Relaxed point defects in SrBa3Mg4Na8P8O32 (P-3)

Each is one defect in a periodic cell, named by the atoms that it adds and removes. Nearby atoms may have rearranged, and its site needn't be the most stable one. Unless it was free, the lattice is the bulk crystal's, which may come from another functional.

One interstitial Na atom (Ba3Mg4Na9O32P8Sr, net moment 0.8 μB), relaxed in PBEsol with the lattice free:
57
Lattice="-0.0001 0.1074 -7.1711 10.6654 0.0001 0.0004 -15.9983 -9.3774 7.312" pbc="T T T"
P 2.691 -1.479 -5.336
P 7.942 -1.478 -5.336
O 3.91 -0.584 -5.006
O 6.726 -0.579 -5.007
O -1.472 -0.903 -4.594
O 1.441 -0.901 -4.594
O -1.287 -3.499 -2.53
O 1.251 -3.502 -2.531
O 5.319 -1.613 -2.503
O -8.371 -6.083 -2.255
O -2.326 -6.083 -2.256
Na -0.016 -6.132 -2.186
O -4.093 -3.796 -2.18
O 4.058 -3.792 -2.18
Na 2.64 -1.438 -2.213
Na 7.992 -1.436 -2.213
O -0.015 -1.39 -1.976
P -0.017 -2.955 -1.84
P 5.317 -2.975 -1.753
Na -5.35 -7.643 -0.591
O -0.016 -3.347 -0.349
O -7.842 -7.506 -0.24
O -2.856 -7.506 -0.24
O 5.317 -2.721 -0.238
Ba -2.666 -4.58 0.025
Ba 2.631 -4.582 0.026
Ba -10.683 -9.171 0.08
O -10.683 -6.352 0.25
O -5.35 -5.651 0.334
O -2.46 -1.595 0.312
O 2.429 -1.594 0.312
Sr -0.016 -0.99 0.503
O -5.349 -7.754 1.846
P -5.349 -6.191 1.78
P -0.018 -6.174 1.776
Na -7.907 -7.74 2.218
Na -2.791 -7.74 2.219
O -1.275 -5.371 2.228
O 1.243 -5.375 2.229
Na 5.316 -2.979 2.165
O -3.009 -3.028 2.33
O 2.973 -3.03 2.329
O -10.686 -7.556 2.48
O -6.614 -5.664 2.513
O -4.084 -5.664 2.512
Na -0.017 -3.371 2.559
Mg -2.69 -4.642 3.598
Mg 2.656 -4.643 3.598
Mg -10.682 -9.254 3.669
Mg -5.349 -9.287 3.824
Na -5.35 -5.93 4.574
O -6.739 -8.077 4.681
O -3.962 -8.074 4.682
O -12.152 -8.582 5.013
O -9.215 -8.579 5.014
P -8.042 -7.633 5.407
P -2.657 -7.633 5.407
